Relaxed structures from a DFT study of Li on Ga's site next to N on O's site in Ga2O3 (C2/m)

They can include metastable forms and reference structures, such as a clean host or a free molecule. Learned potentials proposed many of the starting structures, and made any amorphous part.

A periodic cell (Ga67LiNO101, charge +3), relaxed in HSE06:
170
Lattice="-3.3664 -4.563 -11.2802 -1.3865 -12.168 5.6401 -10.8923 6.084 -5.6401" pbc="T T T"
N -13.034 0.591 -15.165
O -13.083 1.181 -14.068
O -13.089 -4.552 -13.495
O -13.094 -1.545 -13.415
Ga -10.239 -3.028 -12.942
Ga -10.162 0.006 -12.941
O -9.259 -4.55 -12.656
O -9.216 -1.527 -12.648
Ga -13.444 -6.054 -12.327
Ga -13.447 -3.092 -12.29
Ga -13.469 -0.121 -12.176
O -11.58 0.057 -11.713
O -11.571 -6.097 -11.626
O -5.44 -4.624 -11.627
O -11.566 -3.028 -11.624
O -13.604 -7.635 -10.938
O -7.592 -6.082 -10.9
O -13.612 -4.568 -10.91
O -7.457 -3.077 -10.906
O -13.61 -1.532 -10.866
O -13.956 -10.974 -10.475
Ga -5.825 -6.063 -10.289
Ga -5.57 -2.974 -10.304
Ga -11.67 1.525 -10.264
Ga -11.509 -10.646 -10.199
Ga -11.761 -7.617 -10.21
Ga -11.741 -4.573 -10.206
Ga -11.698 -1.556 -10.195
O -9.845 -7.642 -9.906
O -9.845 -4.548 -9.897
O -9.795 -1.525 -9.922
O -9.781 1.508 -9.944
Ga -8.743 -9.089 -9.612
Ga -8.934 -6.09 -9.587
Ga -8.815 -3.05 -9.622
Ga -8.788 -0.013 -9.638
O -11.958 -12.165 -9.1
O -12.048 -9.182 -9.09
O -5.766 -7.537 -9.104
O -12.073 -6.105 -9.051
O -5.697 -4.613 -9.059
O -12.077 -3.051 -9.056
O -5.965 -1.509 -9.08
O -12.048 0.014 -9.117
O -12.037 3.042 -9.086
Li -3.859 -4.048 -8.734
O -8.331 -3.082 -7.854
O -8.337 -0.027 -7.863
O -8.33 -12.151 -7.846
O -8.301 -9.096 -7.844
O -8.353 -6.08 -7.845
Ga -5.456 -13.673 -7.293
Ga -5.447 -10.639 -7.307
Ga -11.59 -9.125 -7.309
Ga -5.429 -7.606 -7.293
Ga -11.613 -6.097 -7.272
Ga -11.599 -3.044 -7.289
Ga -5.452 -1.536 -7.331
Ga -11.573 -0.002 -7.333
Ga -11.596 3.031 -7.299
Ga -5.556 -4.619 -7.206
O -4.408 -6.064 -7.073
O -4.413 -3.12 -7.128
O -4.453 -12.159 -7.018
O -10.581 -10.631 -7.028
O -4.452 -9.12 -7.004
O -10.61 -7.612 -6.996
O -10.627 -4.575 -6.996
O -10.592 -1.527 -7.041
O -10.589 1.521 -7.035
O -10.609 4.532 -6.848
Ga -8.692 -13.666 -6.704
Ga -8.662 -10.632 -6.694
Ga -8.682 -7.6 -6.675
Ga -8.736 -4.571 -6.673
Ga -8.67 -1.547 -6.713
Ga -8.667 1.468 -6.718
Ga -2.595 -2.856 -6.464
O -6.83 -13.658 -6.041
O -6.783 -10.635 -6.006
O -12.975 -9.156 -6.042
O -6.777 -7.573 -6.008
O -12.951 -6.11 -5.967
O -6.844 -4.579 -5.957
O -6.776 -1.553 -6.018
O -6.768 1.519 -6.013
O -2.737 -4.543 -5.391
O -8.845 -12.157 -5.294
O -8.828 -9.114 -5.295
O -8.854 -3.038 -5.295
O -8.833 -0.005 -5.292
O -8.777 3.015 -5.336
O -8.869 -6.093 -5.25
O -2.731 -1.475 -5.182
Ga -6.95 -12.159 -4.594
Ga -6.948 -9.131 -4.593
Ga -6.98 -6.096 -4.565
Ga -6.986 -3.034 -4.571
Ga -6.965 0.01 -4.6
Ga -6.876 3.03 -4.63
Ga -13.084 -7.556 -4.519
O -5.122 -15.148 -4.414
O -5.039 -12.181 -4.257
O -5.045 -9.128 -4.26
O -5.038 -6.081 -4.305
O -5.043 -3.047 -4.332
O -11.178 -1.485 -4.297
O -5.067 0.029 -4.256
O -11.09 1.612 -4.28
O -11.179 -7.612 -4.218
O -11.178 -4.552 -4.243
Ga -4.092 -13.755 -4
Ga -4.073 -10.661 -3.972
Ga -10.18 -9.145 -4.029
Ga -4.065 -4.562 -3.996
Ga -10.209 -3.011 -4.028
Ga -10.179 0.016 -3.993
Ga -4.082 -7.611 -3.94
Ga -10.206 -6.078 -3.95
Ga -4.133 -1.503 -3.931
Ga -9.906 2.957 -3.914
O -7.286 -10.645 -3.436
O -7.303 -7.608 -3.421
O -7.326 -4.569 -3.419
O -7.283 -1.51 -3.439
O -7.346 1.561 -3.445
O -9.708 -9.179 -2.255
O -9.69 -2.972 -2.262
O -3.633 -13.723 -2.181
O -3.588 -10.632 -2.201
O -3.587 -7.588 -2.189
O -3.595 -4.549 -2.23
O -3.659 -1.524 -2.173
O -3.601 1.526 -2.202
O -9.839 -6.086 -2.113
Ga -6.808 -10.661 -1.67
Ga -6.819 -7.604 -1.653
Ga -6.87 -4.585 -1.645
Ga -6.871 -1.518 -1.65
O -5.836 -12.196 -1.36
O -5.842 -9.123 -1.353
O -5.843 -6.078 -1.362
O -11.964 -4.543 -1.382
O -5.9 -3.058 -1.368
Ga -10.076 -4.423 -1.164
Ga -3.926 -12.126 -1.058
Ga -10.06 -7.718 -1.143
Ga -3.988 -3.059 -1.062
Ga -3.99 0.028 -1.065
Ga -3.916 -9.112 -1.035
Ga -3.913 -6.067 -1.044
O -8.221 -7.539 -0.366
O -2.014 -6.035 -0.381
O -8.271 -4.664 -0.358
O -2.047 -2.985 -0.354
O -2.034 -9.122 -0.346
O -4.079 -10.647 0.374
O -4.054 -7.581 0.356
O -4.061 -4.514 0.353
Ga -2.188 -7.579 1.042
Ga -2.136 -4.526 1.014
Ga -2.206 -10.627 1.085
O -6.385 -9.111 1.358
O -6.312 -6.072 1.36
Ga -5.424 -10.646 1.66
Ga -5.363 -7.614 1.665
O -2.54 -9.096 2.211
O -2.49 -6.029 2.183
O -2.505 -12.152 2.277
Ga -2.05 -12.169 4.063

A periodic cell (Ga67LiNO101, charge +2, net moment 1 μB), relaxed in HSE06:
170
Lattice="-3.3664 -4.563 -11.2802 -1.3865 -12.168 5.6401 -10.8923 6.084 -5.6401" pbc="T T T"
N -13.1 0.561 -15.199
O -12.994 1.136 -14.003
O -13.101 -4.552 -13.497
O -13.071 -1.577 -13.43
Ga -10.229 -3.045 -12.939
Ga -10.148 -0.012 -12.921
O -9.251 -4.568 -12.648
O -9.204 -1.55 -12.62
Ga -13.449 -6.054 -12.33
Ga -13.446 -3.081 -12.298
Ga -13.417 -0.087 -12.284
O -11.55 0.031 -11.68
O -11.574 -6.096 -11.632
O -5.448 -4.633 -11.63
O -11.558 -3.041 -11.625
O -13.616 -7.626 -10.932
O -7.597 -6.089 -10.904
O -13.614 -4.566 -10.913
O -7.454 -3.081 -10.899
O -13.602 -1.514 -10.899
O -13.777 -11.026 -10.515
Ga -5.827 -6.069 -10.293
Ga -5.576 -2.979 -10.28
Ga -11.671 1.525 -10.259
Ga -11.661 -10.685 -10.168
Ga -11.768 -7.623 -10.21
Ga -11.74 -4.566 -10.214
Ga -11.705 -1.539 -10.215
O -9.852 -7.636 -9.912
O -9.843 -4.546 -9.893
O -9.798 -1.519 -9.908
O -9.779 1.52 -9.926
Ga -8.794 -9.115 -9.625
Ga -8.934 -6.092 -9.587
Ga -8.817 -3.044 -9.619
Ga -8.79 -0.006 -9.631
O -11.909 -12.234 -9.066
O -12.053 -9.159 -9.072
O -5.79 -7.537 -9.102
O -12.069 -6.097 -9.056
O -5.711 -4.618 -9.068
O -12.079 -3.041 -9.065
O -5.979 -1.502 -9.074
O -12.058 0.018 -9.108
O -12.04 3.041 -9.081
Li -3.763 -4.216 -8.844
O -8.351 -12.151 -7.858
O -8.327 -9.104 -7.855
O -8.341 -0.019 -7.855
O -8.362 -6.08 -7.842
O -8.336 -3.076 -7.849
Ga -5.463 -13.672 -7.292
Ga -5.449 -10.634 -7.306
Ga -11.588 -9.128 -7.303
Ga -5.426 -7.598 -7.295
Ga -11.609 -6.095 -7.278
Ga -11.603 -3.041 -7.297
Ga -5.443 -1.542 -7.331
Ga -11.58 -0.005 -7.329
Ga -11.599 3.026 -7.294
Ga -5.53 -4.608 -7.22
O -4.402 -6.066 -7.091
O -4.404 -3.116 -7.143
O -4.463 -12.156 -7.014
O -10.586 -10.635 -7.008
O -4.458 -9.117 -7.005
O -10.609 -7.609 -6.993
O -10.627 -4.57 -6.999
O -10.595 -1.527 -7.037
O -10.596 1.515 -7.029
O -10.626 4.524 -6.833
Ga -8.687 -13.67 -6.708
Ga -8.67 -10.634 -6.695
Ga -8.687 -7.605 -6.677
Ga -8.733 -4.569 -6.67
Ga -8.673 -1.539 -6.704
Ga -8.667 1.483 -6.707
Ga -2.584 -2.876 -6.499
O -6.836 -13.654 -6.039
O -6.79 -10.633 -6.01
O -12.967 -9.153 -6.033
O -6.781 -7.576 -6.014
O -12.943 -6.106 -5.969
O -6.832 -4.579 -5.969
O -6.77 -1.558 -6.017
O -6.756 1.496 -6.016
O -2.721 -4.545 -5.406
O -8.848 -12.154 -5.291
O -8.831 -9.11 -5.286
O -8.853 -3.038 -5.29
O -8.833 -0.011 -5.288
O -8.764 2.969 -5.327
O -8.867 -6.088 -5.246
O -2.721 -1.49 -5.197
Ga -6.955 -12.16 -4.594
Ga -6.947 -9.129 -4.593
Ga -6.975 -6.098 -4.568
Ga -6.978 -3.045 -4.573
Ga -6.953 -0.005 -4.603
Ga -6.872 3.003 -4.622
Ga -13.081 -7.563 -4.525
O -5.137 -15.144 -4.399
O -5.045 -12.181 -4.253
O -5.04 -9.127 -4.266
O -5.034 -6.087 -4.316
O -5.033 -3.06 -4.338
O -11.178 -1.46 -4.294
O -5.048 0.01 -4.262
O -11.096 1.662 -4.279
O -11.177 -7.604 -4.224
O -11.173 -4.544 -4.245
Ga -4.098 -13.762 -3.993
Ga -4.072 -10.663 -3.974
Ga -10.175 -9.131 -4
Ga -4.061 -7.611 -3.963
Ga -4.048 -4.576 -4.013
Ga -10.213 -2.992 -4.022
Ga -10.187 0.063 -3.997
Ga -10.203 -6.072 -3.935
Ga -4.115 -1.521 -3.939
Ga -9.941 3.075 -3.933
O -7.286 -10.644 -3.436
O -7.297 -7.61 -3.424
O -7.323 -4.576 -3.419
O -7.273 -1.525 -3.44
O -7.301 1.522 -3.442
O -9.71 -2.979 -2.253
O -3.617 -13.715 -2.185
O -3.582 -10.633 -2.203
O -9.726 -9.149 -2.225
O -3.588 -7.59 -2.199
O -3.597 -4.558 -2.238
O -3.66 -1.539 -2.176
O -3.594 1.515 -2.2
O -9.845 -6.087 -2.103
Ga -6.803 -10.667 -1.67
Ga -6.826 -7.614 -1.649
Ga -6.893 -4.599 -1.633
Ga -6.87 -1.53 -1.65
O -5.827 -12.2 -1.367
O -5.833 -9.131 -1.367
O -5.848 -6.084 -1.373
O -11.98 -4.542 -1.38
O -5.908 -3.074 -1.368
Ga -3.918 -12.131 -1.058
Ga -10.093 -4.437 -1.14
Ga -3.998 -3.074 -1.064
Ga -3.985 0.017 -1.063
Ga -3.916 -9.11 -1.039
Ga -10.071 -7.688 -1.05
Ga -3.924 -6.072 -1.048
O -8.199 -7.578 -0.363
O -2.022 -6.037 -0.378
O -8.291 -4.658 -0.354
O -2.062 -2.996 -0.356
O -2.037 -9.115 -0.349
O -4.069 -10.654 0.372
O -4.072 -7.577 0.359
O -4.083 -4.528 0.355
Ga -2.195 -7.573 1.043
Ga -2.142 -4.522 1.018
Ga -2.199 -10.63 1.086
O -6.373 -9.136 1.345
O -6.396 -6.076 1.351
Ga -5.416 -7.6 1.65
Ga -5.412 -10.659 1.66
O -2.535 -9.094 2.209
O -2.492 -6.025 2.185
O -2.502 -12.157 2.277
Ga -2.051 -12.176 4.069

A periodic cell (Ga67LiNO101, charge +1, net moment 2 μB), relaxed in HSE06:
170
Lattice="-3.3664 -4.563 -11.2802 -1.3865 -12.168 5.6401 -10.8923 6.084 -5.6401" pbc="T T T"
Ga -13.659 1.513 -15.243
O -13.114 -4.549 -13.492
O -13.101 -1.52 -13.502
O -13.106 1.511 -13.503
Ga -10.209 -3.062 -12.93
Ga -10.196 -0.026 -12.923
O -9.226 -4.583 -12.638
O -9.215 -1.543 -12.635
Ga -13.437 -6.067 -12.328
Ga -13.445 -3.037 -12.329
Ga -13.442 -0.006 -12.339
O -11.549 -0.006 -11.656
O -11.576 -6.066 -11.646
O -5.421 -4.564 -11.641
O -11.555 -3.039 -11.641
O -13.594 -7.625 -10.905
O -7.479 -6.088 -10.91
O -13.61 -4.553 -10.924
O -7.473 -3.058 -10.9
O -13.604 -1.512 -10.922
Ga -11.943 -10.622 -10.252
Ga -11.706 -7.571 -10.187
Ga -5.607 -6.107 -10.247
Ga -11.712 -4.563 -10.227
Ga -5.585 -3.056 -10.217
Ga -11.712 -1.526 -10.237
Ga -11.708 1.521 -10.243
O -9.895 -7.562 -9.874
O -3.694 -6.106 -9.908
O -9.806 -4.579 -9.874
O -9.798 -1.532 -9.9
O -9.78 1.519 -9.911
Ga -8.841 -6.154 -9.607
Ga -8.825 -3.064 -9.61
Ga -8.835 -0.015 -9.566
O -9.216 -10.363 -9.385
O -11.929 -12.115 -9.089
O -12.051 -9.164 -9.06
O -5.948 -7.623 -9.08
O -12.14 -6.054 -9.05
O -5.909 -4.577 -9.071
O -12.059 -3.036 -9.07
O -12.016 0.002 -9.087
O -12.023 3.044 -9.094
O -5.916 -1.535 -9.048
N -8.665 -9.72 -8.454
O -8.369 -6.095 -7.808
O -8.328 -3.026 -7.844
O -8.328 0.012 -7.816
O -8.314 -12.265 -7.733
Ga -5.481 -13.679 -7.3
Ga -5.441 -10.652 -7.32
Ga -11.569 -9.15 -7.295
Ga -5.459 -7.606 -7.324
Ga -11.601 -6.078 -7.307
Ga -5.46 -4.57 -7.299
Ga -11.58 -3.041 -7.302
Ga -5.446 -1.527 -7.278
Ga -11.549 0.001 -7.313
Ga -11.571 3.047 -7.316
O -4.467 -12.174 -7.004
O -10.594 -10.678 -6.964
O -4.474 -9.123 -7.012
O -10.588 -7.615 -7.027
O -4.475 -6.093 -7.004
O -10.596 -4.567 -6.996
O -4.464 -3.054 -7.006
O -10.573 -1.529 -7.016
O -10.57 1.532 -7.026
O -10.593 4.576 -7.041
Ga -8.683 -4.52 -6.703
Ga -2.542 -3.047 -6.698
Ga -8.674 -1.509 -6.672
Ga -8.668 1.538 -6.668
Ga -8.695 -13.789 -6.64
Ga -8.729 -10.794 -6.528
Ga -8.771 -7.442 -6.517
O -6.858 -7.647 -6.061
O -6.799 -13.701 -5.97
O -6.832 -10.611 -6.049
O -12.923 -9.13 -6.016
O -12.934 -6.089 -6.003
O -6.807 -4.578 -6
O -6.795 -1.513 -5.986
O -6.778 1.558 -5.999
O -8.877 -9.114 -5.376
O -2.7 -4.566 -5.312
O -8.841 -3.036 -5.272
O -2.712 -1.525 -5.282
O -8.835 0.021 -5.257
O -8.836 3.07 -5.271
O -8.851 -12.197 -5.2
O -8.868 -6.05 -5.207
Ga -6.946 -12.203 -4.55
Ga -6.931 -9.124 -4.623
Ga -13.101 -7.601 -4.603
Ga -6.954 -6.062 -4.582
Ga -6.96 -3.02 -4.59
Ga -6.959 0.008 -4.567
Ga -6.907 3.066 -4.605
O -5.067 -15.193 -4.265
O -5.042 -12.162 -4.273
O -5.039 -9.123 -4.286
O -11.168 -7.598 -4.289
O -5.062 -6.09 -4.283
O -11.197 -4.54 -4.25
O -5.057 -3.041 -4.289
O -11.16 -1.525 -4.262
O -5.045 0.003 -4.279
O -11.211 1.521 -4.286
Ga -4.056 -13.687 -3.979
Ga -4.045 -10.644 -3.98
Ga -10.199 -9.124 -3.987
Ga -4.054 -7.601 -3.989
Ga -4.061 -4.562 -4.047
Ga -10.176 -3.039 -3.969
Ga -4.062 -1.524 -3.991
Ga -10.206 0.017 -3.985
Ga -10.215 3.032 -3.996
Ga -10.241 -6.061 -3.927
O -7.295 -10.633 -3.461
O -7.279 -7.6 -3.445
O -7.317 -4.557 -3.445
O -7.284 -1.521 -3.41
O -7.252 1.555 -3.437
O -3.55 -4.575 -2.312
O -3.605 -13.69 -2.205
O -3.617 -10.638 -2.201
O -9.706 -9.112 -2.22
O -3.634 -7.589 -2.208
O -9.735 -6.066 -2.174
O -9.717 -3.043 -2.192
O -3.62 -1.548 -2.215
O -3.603 1.472 -2.198
Ga -6.837 -10.639 -1.676
Ga -6.829 -7.589 -1.652
Ga -6.9 -4.583 -1.687
Ga -6.832 -1.554 -1.625
O -5.855 -12.162 -1.382
O -5.86 -9.116 -1.37
O -12.013 -4.552 -1.381
O -5.869 -3.101 -1.328
O -5.884 -6.06 -1.23
Ga -3.938 -9.117 -1.052
Ga -10.092 -7.612 -1.058
Ga -3.882 -6.037 -1.079
Ga -3.879 -3.092 -1.091
Ga -3.938 -12.166 -1.048
Ga -10.117 -4.535 -1.039
Ga -3.95 -0.053 -1.029
O -2.036 -9.135 -0.37
O -1.987 -6.139 -0.39
O -2.002 -2.995 -0.389
O -8.178 -7.557 -0.337
O -8.187 -4.627 -0.321
O -3.978 -4.561 0.186
O -4.064 -7.611 0.349
O -4.101 -10.647 0.365
O -10.342 -6.089 0.361
Li -5.691 -4.347 0.644
Ga -2.219 -10.638 1.048
Ga -2.154 -7.602 1.005
Ga -2.262 -4.569 1.03
O -6.362 -9.064 1.394
Ga -5.444 -10.653 1.665
Ga -5.202 -7.684 1.762
O -2.536 -12.167 2.2
O -2.581 -9.105 2.201
O -2.546 -6.106 2.192
Ga -2.107 -12.165 3.983

A periodic cell (Ga67LiNO101, charge +3), relaxed in DD-r2SCAN (26.5% exact exchange):
170
Lattice="-3.3153 -4.5262 -11.2031 -1.3831 -12.0698 5.6015 -10.7797 6.0349 -5.6015" pbc="T T T"
N -12.879 0.603 -15.074
O -12.91 1.184 -13.979
O -12.936 -4.517 -13.407
O -12.944 -1.529 -13.332
Ga -10.124 -3.009 -12.859
Ga -10.043 0.001 -12.853
O -9.147 -4.518 -12.576
O -9.103 -1.522 -12.566
Ga -13.294 -6.009 -12.245
Ga -13.298 -3.067 -12.209
Ga -13.32 -0.119 -12.1
O -11.447 0.051 -11.633
O -11.438 -6.051 -11.546
O -5.366 -4.593 -11.548
O -11.435 -3.006 -11.548
O -13.458 -7.576 -10.869
O -7.504 -6.038 -10.835
O -13.467 -4.535 -10.843
O -7.37 -3.056 -10.839
O -13.466 -1.523 -10.802
O -13.78 -10.876 -10.417
Ga -5.75 -6.02 -10.225
Ga -5.5 -2.96 -10.236
Ga -11.545 1.509 -10.197
Ga -11.395 -10.565 -10.13
Ga -11.632 -7.559 -10.142
Ga -11.615 -4.539 -10.141
Ga -11.572 -1.545 -10.132
O -9.687 -1.515 -9.855
O -9.673 1.492 -9.876
O -9.736 -7.586 -9.839
O -9.737 -4.514 -9.83
Ga -8.71 -3.028 -9.559
Ga -8.681 -0.017 -9.574
Ga -8.639 -9.022 -9.549
Ga -8.828 -6.044 -9.525
O -11.928 0.01 -9.058
O -11.835 -12.075 -9.036
O -11.924 -9.11 -9.027
O -5.703 -7.479 -9.044
O -11.95 -6.059 -8.992
O -5.646 -4.579 -9.002
O -11.955 -3.028 -8.999
O -5.897 -1.505 -9.022
O -11.917 3.013 -9.028
Li -3.813 -4.044 -8.672
O -8.228 -12.058 -7.795
O -8.199 -9.027 -7.794
O -8.25 -6.033 -7.796
O -8.228 -3.062 -7.803
O -8.235 -0.031 -7.812
Ga -5.387 -10.556 -7.261
Ga -11.468 -9.054 -7.26
Ga -5.392 -1.529 -7.284
Ga -11.456 -0.006 -7.287
Ga -11.479 3.003 -7.254
Ga -5.396 -13.566 -7.247
Ga -5.369 -7.545 -7.248
Ga -11.495 -6.051 -7.226
Ga -5.503 -4.581 -7.164
Ga -11.482 -3.023 -7.244
O -4.361 -3.1 -7.083
O -4.396 -12.064 -6.977
O -10.464 -10.548 -6.983
O -4.396 -9.048 -6.963
O -10.492 -7.552 -6.953
O -4.353 -6.011 -7.039
O -10.511 -4.541 -6.955
O -10.477 -1.518 -7
O -10.475 1.505 -6.994
O -10.496 4.492 -6.807
Ga -8.594 -13.562 -6.659
Ga -8.564 -10.551 -6.65
Ga -8.575 -1.538 -6.668
Ga -8.572 1.453 -6.676
Ga -8.585 -7.542 -6.632
Ga -8.64 -4.538 -6.628
Ga -2.558 -2.841 -6.431
O -6.75 -13.555 -5.997
O -6.704 -10.554 -5.964
O -12.839 -9.085 -6.001
O -6.698 -7.514 -5.966
O -6.699 -1.543 -5.975
O -6.692 1.504 -5.972
O -12.814 -6.065 -5.926
O -6.769 -4.545 -5.913
O -2.703 -4.51 -5.362
O -8.753 -12.064 -5.264
O -8.735 -9.044 -5.264
O -8.764 -3.017 -5.264
O -8.744 -0.008 -5.263
O -8.689 2.991 -5.305
O -8.778 -6.049 -5.22
O -2.698 -1.468 -5.157
Ga -6.876 -12.068 -4.567
Ga -6.875 -9.063 -4.563
Ga -6.893 0.005 -4.573
Ga -6.804 3.001 -4.601
Ga -12.955 -7.501 -4.495
Ga -6.906 -6.051 -4.536
Ga -6.913 -3.015 -4.541
O -5.062 -15.042 -4.377
O -4.982 -6.037 -4.278
O -4.989 -3.028 -4.301
O -11.068 -1.478 -4.267
O -10.982 1.595 -4.254
O -4.984 -12.093 -4.228
O -4.991 -9.062 -4.231
O -11.068 -7.557 -4.191
O -11.066 -4.521 -4.214
O -5.014 0.025 -4.227
Ga -4.037 -13.656 -3.974
Ga -10.071 -9.075 -4.003
Ga -4.011 -4.531 -3.972
Ga -10.101 -2.991 -4.001
Ga -10.073 0.011 -3.969
Ga -4.022 -10.584 -3.948
Ga -4.03 -7.556 -3.916
Ga -10.097 -6.034 -3.924
Ga -4.081 -1.495 -3.91
Ga -9.806 2.929 -3.893
O -7.218 -10.566 -3.415
O -7.234 -7.551 -3.398
O -7.259 -4.538 -3.395
O -7.217 -1.502 -3.418
O -7.28 1.544 -3.425
O -3.585 -13.617 -2.17
O -3.542 -10.552 -2.19
O -9.605 -9.107 -2.241
O -3.54 -7.532 -2.178
O -3.548 -4.517 -2.218
O -9.589 -2.952 -2.248
O -3.612 -1.516 -2.164
O -3.553 1.508 -2.19
O -9.736 -6.041 -2.101
Ga -6.745 -10.58 -1.661
Ga -6.756 -7.548 -1.642
Ga -6.808 -4.553 -1.634
Ga -6.808 -1.51 -1.642
O -5.777 -12.103 -1.356
O -5.782 -6.033 -1.358
O -11.848 -4.51 -1.375
O -5.84 -3.038 -1.364
O -5.782 -9.055 -1.349
Ga -9.977 -4.394 -1.154
Ga -3.885 -12.034 -1.053
Ga -9.961 -7.658 -1.135
Ga -3.946 -3.038 -1.058
Ga -3.948 0.022 -1.061
Ga -3.875 -9.043 -1.031
Ga -3.873 -6.022 -1.04
O -8.14 -7.482 -0.362
O -1.991 -5.991 -0.378
O -8.191 -4.631 -0.354
O -2.024 -2.964 -0.352
O -2.011 -9.053 -0.344
O -4.02 -7.524 0.346
O -4.025 -4.483 0.345
O -4.043 -10.566 0.364
Ga -2.171 -7.523 1.031
Ga -2.12 -4.496 1.004
Ga -2.188 -10.547 1.073
O -6.329 -9.042 1.349
O -6.26 -6.028 1.351
Ga -5.369 -10.564 1.647
Ga -5.311 -7.556 1.651
O -2.527 -9.027 2.193
O -2.479 -5.985 2.166
O -2.493 -12.059 2.257
Ga -2.043 -12.074 4.03

A periodic cell (Ga67LiNO101, charge +2, net moment 1 μB), relaxed in DD-r2SCAN (26.5% exact exchange):
170
Lattice="-3.3153 -4.5262 -11.2031 -1.3831 -12.0698 5.6015 -10.7797 6.0349 -5.6015" pbc="T T T"
N -12.943 0.57 -15.096
O -12.837 1.141 -13.9
O -12.945 -4.517 -13.408
O -12.918 -1.561 -13.345
Ga -10.114 -3.023 -12.856
Ga -10.03 -0.016 -12.835
O -9.138 -4.534 -12.568
O -9.09 -1.542 -12.539
Ga -13.297 -6.008 -12.248
Ga -13.294 -3.056 -12.217
Ga -13.266 -0.084 -12.205
O -11.439 -6.05 -11.551
O -5.372 -4.599 -11.55
O -11.416 0.027 -11.599
O -11.425 -3.018 -11.547
O -13.466 -7.565 -10.863
O -7.506 -6.044 -10.838
O -13.467 -4.532 -10.845
O -7.366 -3.06 -10.832
O -13.456 -1.504 -10.833
O -13.621 -10.92 -10.452
Ga -5.75 -6.024 -10.229
Ga -5.505 -2.963 -10.214
Ga -11.577 -1.528 -10.151
Ga -11.543 1.509 -10.191
Ga -11.54 -10.6 -10.1
Ga -11.636 -7.564 -10.143
Ga -11.612 -4.532 -10.148
O -9.67 1.504 -9.858
O -9.74 -7.578 -9.844
O -9.733 -4.511 -9.825
O -9.688 -1.509 -9.84
Ga -8.687 -9.046 -9.561
Ga -8.71 -3.022 -9.556
Ga -8.682 -0.009 -9.566
Ga -8.826 -6.045 -9.525
O -11.789 -12.14 -9.004
O -11.927 -9.085 -9.009
O -5.724 -7.478 -9.042
O -11.944 -6.05 -8.996
O -5.656 -4.583 -9.009
O -11.955 -3.018 -9.007
O -5.908 -1.497 -9.016
O -11.935 0.015 -9.048
O -11.918 3.013 -9.023
Li -3.719 -4.188 -8.769
O -8.248 -12.056 -7.807
O -8.223 -9.033 -7.804
O -8.256 -6.033 -7.793
O -8.231 -3.055 -7.798
O -8.238 -0.022 -7.804
Ga -5.387 -10.552 -7.259
Ga -11.464 -9.056 -7.254
Ga -11.483 -3.019 -7.252
Ga -5.382 -1.534 -7.283
Ga -11.46 -0.008 -7.282
Ga -5.401 -13.565 -7.245
Ga -5.364 -7.539 -7.249
Ga -11.489 -6.048 -7.231
Ga -5.475 -4.572 -7.177
Ga -11.481 2.999 -7.249
O -4.346 -6.015 -7.053
O -4.349 -3.096 -7.097
O -4.403 -12.062 -6.972
O -10.468 -10.552 -6.964
O -4.399 -9.046 -6.963
O -10.489 -7.549 -6.95
O -10.51 -4.535 -6.957
O -10.478 -1.518 -6.994
O -10.48 1.5 -6.987
O -10.509 4.485 -6.792
Ga -8.589 -13.565 -6.663
Ga -8.571 -10.552 -6.651
Ga -8.576 -1.53 -6.66
Ga -8.571 1.469 -6.664
Ga -8.587 -7.545 -6.633
Ga -8.635 -4.535 -6.624
Ga -2.543 -2.861 -6.467
O -6.755 -13.549 -5.996
O -6.709 -10.552 -5.967
O -12.828 -9.081 -5.992
O -6.701 -7.518 -5.971
O -6.692 -1.548 -5.975
O -6.679 1.482 -5.974
O -12.805 -6.06 -5.927
O -6.755 -4.545 -5.924
O -2.685 -4.512 -5.375
O -8.755 -12.06 -5.261
O -8.737 -9.041 -5.255
O -8.761 -3.017 -5.258
O -8.742 -0.014 -5.258
O -8.676 2.948 -5.294
O -8.774 -6.043 -5.216
O -2.686 -1.482 -5.173
Ga -6.879 -12.068 -4.566
Ga -6.872 -9.06 -4.564
Ga -6.88 -0.009 -4.575
Ga -6.8 2.977 -4.593
Ga -12.95 -7.507 -4.501
Ga -6.899 -6.052 -4.537
Ga -6.903 -3.025 -4.543
O -5.076 -15.033 -4.366
O -4.977 -6.041 -4.286
O -4.977 -3.041 -4.307
O -11.065 -1.452 -4.264
O -10.987 1.646 -4.252
O -4.987 -12.091 -4.224
O -4.984 -9.06 -4.236
O -11.065 -7.548 -4.195
O -11.06 -4.511 -4.216
O -4.993 0.007 -4.234
Ga -4.04 -13.66 -3.968
Ga -10.064 -9.061 -3.974
Ga -3.992 -4.543 -3.988
Ga -10.103 -2.972 -3.995
Ga -10.078 0.059 -3.972
Ga -4.019 -10.584 -3.949
Ga -4.007 -7.555 -3.939
Ga -10.092 -6.028 -3.91
Ga -4.061 -1.512 -3.918
Ga -9.841 3.049 -3.911
O -7.216 -10.564 -3.415
O -7.226 -7.553 -3.401
O -7.254 -4.543 -3.395
O -7.204 -1.516 -3.419
O -7.233 1.507 -3.422
O -3.568 -13.609 -2.174
O -3.535 -10.553 -2.191
O -9.621 -9.077 -2.212
O -3.539 -7.533 -2.187
O -3.549 -4.524 -2.224
O -9.606 -2.96 -2.238
O -3.612 -1.529 -2.166
O -3.545 1.5 -2.188
O -9.739 -6.041 -2.092
Ga -6.739 -10.585 -1.661
Ga -6.76 -7.557 -1.638
Ga -6.828 -4.566 -1.622
Ga -6.804 -1.521 -1.642
O -5.766 -12.106 -1.363
O -5.771 -9.062 -1.362
O -5.785 -6.039 -1.367
O -11.861 -4.509 -1.375
O -5.846 -3.053 -1.364
Ga -3.876 -12.038 -1.052
Ga -9.993 -4.408 -1.128
Ga -3.954 -3.051 -1.059
Ga -3.942 0.013 -1.06
Ga -3.874 -9.041 -1.034
Ga -9.969 -7.627 -1.045
Ga -3.881 -6.026 -1.043
O -8.116 -7.521 -0.359
O -1.997 -5.991 -0.375
O -2.037 -2.973 -0.353
O -2.012 -9.045 -0.346
O -8.208 -4.624 -0.348
O -4.043 -4.495 0.348
O -4.031 -10.572 0.363
O -4.034 -7.519 0.35
Ga -2.176 -7.516 1.033
Ga -2.125 -4.491 1.009
Ga -2.179 -10.549 1.074
O -6.315 -9.065 1.336
O -6.341 -6.03 1.343
Ga -5.357 -10.576 1.647
Ga -5.362 -7.541 1.636
O -2.521 -9.025 2.191
O -2.478 -5.98 2.169
O -2.488 -12.063 2.257
Ga -2.041 -12.08 4.037
